Relaxed point defects in ScGe2 (Cmcm)

Each is one defect in a periodic cell, named by the atoms that it adds and removes. Nearby atoms may have rearranged, and its site needn't be the most stable one. Unless it was free, the lattice is the bulk crystal's, which may come from another functional.

Fe in place of one Sc atom (FeGe36Sc17, net moment 2.1 μB), relaxed in r2SCAN:
54
Lattice="-5.7929 -7.5494 0 0 -15.0988 0 0 0 11.359" pbc="T T T"
Ge -3.86 -18.893 0.947
Ge -1.915 -15.991 0.947
Sc -3.868 -13.555 0.947
Fe 0 -13.295 0.947
Ge -1.933 -11.343 0.947
Ge -3.877 -8.442 0.947
Ge 0 -8.383 0.947
Sc -1.925 -6.005 0.947
Ge 0 -3.829 0.947
Sc -3.852 -16.655 2.84
Ge -1.848 -14.227 2.762
Ge -3.861 -11.319 2.843
Ge 0 -11.327 2.821
Sc -1.941 -9.105 2.84
Ge -3.945 -6.678 2.762
Ge 0 -6.716 2.844
Ge -1.932 -3.77 2.843
Sc 0 -1.574 2.839
Ge -3.857 -18.9 4.732
Ge -1.918 -15.914 4.714
Sc -3.844 -13.555 4.711
Ge -1.936 -11.351 4.732
Ge -3.875 -8.365 4.714
Ge 0 -8.407 4.729
Sc -1.949 -6.006 4.711
Ge 0 -3.816 4.749
Sc 0 -13.54 4.751
Sc -3.864 -16.656 6.626
Ge -1.927 -14.26 6.626
Ge -3.87 -11.307 6.626
Ge 0 -11.309 6.626
Sc -1.928 -9.106 6.626
Ge -3.866 -6.711 6.626
Ge 0 -6.711 6.626
Ge -1.922 -3.758 6.626
Sc 0 -1.551 6.626
Ge -3.857 -18.9 8.52
Ge -1.918 -15.914 8.538
Sc -3.844 -13.555 8.541
Sc 0 -13.54 8.501
Ge -1.936 -11.351 8.52
Ge -3.875 -8.365 8.538
Ge 0 -8.407 8.523
Sc -1.949 -6.006 8.541
Ge 0 -3.816 8.503
Sc -3.852 -16.655 10.412
Ge -3.861 -11.319 10.409
Ge 0 -11.327 10.431
Sc -1.941 -9.105 10.412
Ge 0 -6.716 10.408
Ge -1.932 -3.77 10.409
Sc 0 -1.574 10.414
Ge -1.848 -14.227 10.49
Ge -3.945 -6.678 10.49

Fe in place of one Ge atom (FeGe35Sc18, net moment 2.2 μB), relaxed in r2SCAN:
54
Lattice="-5.7929 -7.5494 0 0 -15.0988 0 0 0 11.359" pbc="T T T"
Ge -3.892 -18.799 0.947
Ge -1.929 -15.908 0.947
Sc -3.859 -13.545 0.947
Sc 0 -13.501 0.947
Ge -1.901 -11.25 0.947
Fe 0 -9.155 0.947
Ge -3.864 -8.359 0.947
Sc -1.934 -5.996 0.947
Ge 0 -3.816 0.947
Ge 0 -7.141 2.594
Ge -1.912 -14.227 2.837
Ge -3.889 -11.298 2.826
Ge 0 -11.217 2.81
Ge -3.881 -6.678 2.837
Ge -1.904 -3.748 2.826
Sc 0 -1.526 2.842
Sc -3.775 -16.637 2.92
Sc -2.018 -9.088 2.92
Ge -3.846 -18.88 4.748
Sc -3.901 -13.547 4.659
Sc 0 -13.494 4.731
Ge -1.946 -11.331 4.748
Sc -1.892 -5.998 4.659
Ge 0 -3.798 4.709
Ge -1.897 -15.867 4.764
Ge -3.896 -8.318 4.764
Ge 0 -8.335 4.787
Sc -3.85 -16.632 6.626
Ge -1.946 -14.174 6.626
Ge -3.878 -11.293 6.626
Ge 0 -11.275 6.626
Sc -1.943 -9.083 6.626
Ge -3.847 -6.624 6.626
Ge 0 -6.586 6.626
Ge -1.915 -3.744 6.626
Sc 0 -1.559 6.626
Ge -3.846 -18.88 8.504
Ge -1.897 -15.867 8.488
Sc 0 -13.494 8.522
Ge -1.946 -11.331 8.504
Ge -3.896 -8.318 8.488
Ge 0 -8.335 8.465
Ge 0 -3.798 8.543
Sc -3.901 -13.547 8.593
Sc -1.892 -5.998 8.593
Sc -3.775 -16.637 10.333
Sc -2.018 -9.088 10.333
Ge -1.912 -14.227 10.415
Ge -3.889 -11.298 10.426
Ge 0 -11.217 10.442
Ge -3.881 -6.678 10.415
Ge -1.904 -3.748 10.426
Sc 0 -1.526 10.41
Ge 0 -7.141 10.659
